Relaxed structures: PbNbF6

Films of PbNbF6 were cut with (001) or (110) faces. Each has the bulk's composition, and bare surfaces. Indices refer to the conventional cell of the ordered crystal (Fm-3m). The in-plane lattice was held at the bulk's, and all atoms relaxed.

PbNbF6 (Fm-3m), relaxed in r2SCAN+SOC:
{"group": "Fm-3m", "cell": {"a": 8.911}, "sites": [["F", "24e", 0, 0, 0.2793], ["Nb", "4b", 0, 0, 0.5], ["Pb", "4a", 0, 0, 0]]}

The (001) surface of PbNbF6 (Fm-3m), 8.8 Å film, relaxed in r2SCAN:
16
Lattice="6.2752 0 0 0 6.2752 0 0 0 21.3693" pbc="T T F"
F 0 0 6.79
Pb 3.138 3.138 8.457
Nb 0 0 8.653
F 1.426 1.426 8.74
F 4.85 1.426 8.74
F 1.426 4.85 8.74
F 4.85 4.85 8.74
F 0 0 10.662
F 3.138 3.138 10.707
F 1.712 1.712 12.629
F 4.563 1.712 12.629
F 1.712 4.563 12.629
F 4.563 4.563 12.629
Nb 3.138 3.138 12.716
Pb 0 0 12.913
F 3.138 3.138 14.58

The (001) surface of PbNbF6 (Fm-3m), 8.8 Å film, relaxed in PBEsol:
16
Lattice="6.2557 0 0 0 6.2557 0 0 0 21.3693" pbc="T T F"
F 0 0 6.688
Pb 3.128 3.128 8.517
Nb 0 0 8.562
F 1.407 1.407 8.643
F 4.848 1.407 8.643
F 1.407 4.848 8.643
F 4.848 4.848 8.643
F 0 0 10.589
F 3.128 3.128 10.78
F 1.72 1.72 12.726
F 4.535 1.72 12.726
F 1.72 4.535 12.726
F 4.535 4.535 12.726
Nb 3.128 3.128 12.807
Pb 0 0 12.852
F 3.128 3.128 14.681

The (001) surface of PbNbF6 (Fm-3m), 8.8 Å film, relaxed in r2SCAN+SOC:
16
Lattice="6.3043 0 0 0 6.3043 0 0 0 21.3693" pbc="T T F"
F 0 0 6.776
Pb 3.152 3.152 8.395
Nb 0 0 8.652
F 1.392 1.392 8.721
F 4.913 1.392 8.721
F 1.392 4.913 8.721
F 4.913 4.913 8.721
F 0 0 10.649
F 3.152 3.152 10.72
F 1.76 1.76 12.649
F 4.544 1.76 12.649
F 1.76 4.544 12.649
F 4.544 4.544 12.649
Nb 3.152 3.152 12.717
Pb 0 0 12.974
F 3.152 3.152 14.594

The (110) surface of PbNbF6 (Fm-3m), 9.4 Å film, relaxed in r2SCAN:
24
Lattice="6.2752 0 0 0 8.8745 0 0 0 22.0458" pbc="T T F"
F 1.709 0 6.71
F 4.567 0 6.71
Nb 3.138 0 7.922
F 3.138 2.002 7.996
Pb 3.138 4.437 8.036
F 3.138 6.873 7.996
F 1.795 0 9.397
F 4.48 0 9.397
F 1.493 4.437 9.558
F 4.782 4.437 9.558
Pb 0 0 11.023
F 0 2.508 11.023
Nb 0 4.437 11.023
F 0 6.367 11.023
F 1.493 4.437 12.488
F 4.782 4.437 12.488
F 1.795 0 12.648
F 4.48 0 12.648
Pb 3.138 4.437 14.01
Nb 3.138 0 14.124
F 3.138 2.002 14.05
F 3.138 6.873 14.05
F 1.709 0 15.336
F 4.567 0 15.336

The (110) surface of PbNbF6 (Fm-3m), 9.4 Å film, relaxed in PBEsol:
24
Lattice="6.2557 0 0 0 8.8468 0 0 0 22.0458" pbc="T T F"
F 1.728 0 6.663
F 4.527 0 6.663
Nb 3.128 0 7.903
F 3.128 1.988 7.959
Pb 3.128 4.423 8.035
F 3.128 6.859 7.959
F 1.791 0 9.374
F 4.465 0 9.374
F 1.408 4.423 9.576
F 4.847 4.423 9.576
Pb 0 0 11.023
F 0 2.471 11.023
Nb 0 4.423 11.023
F 0 6.376 11.023
F 1.408 4.423 12.47
F 4.847 4.423 12.47
F 1.791 0 12.672
F 4.465 0 12.672
Pb 3.128 4.423 14.011
Nb 3.128 0 14.143
F 3.128 1.988 14.087
F 3.128 6.859 14.087
F 1.728 0 15.383
F 4.527 0 15.383

The (110) surface of PbNbF6 (Fm-3m), 9.4 Å film, relaxed in r2SCAN+SOC:
24
Lattice="6.3043 0 0 0 8.9156 0 0 0 22.0458" pbc="T T F"
F 1.784 0 6.65
F 4.521 0 6.65
Pb 3.152 4.458 7.433
Nb 3.152 0 7.912
F 3.152 1.918 8.036
F 3.152 6.997 8.036
F 1.802 0 9.363
F 4.502 0 9.363
F 1.35 4.458 9.679
F 4.954 4.458 9.679
Pb 0 0 11.023
F 0 2.506 11.023
Nb 0 4.458 11.023
F 0 6.41 11.023
F 1.35 4.458 12.367
F 4.954 4.458 12.367
F 1.802 0 12.683
F 4.502 0 12.683
F 3.152 1.918 14.01
F 3.152 6.997 14.01
Nb 3.152 0 14.134
Pb 3.152 4.458 14.613
F 1.784 0 15.396
F 4.521 0 15.396
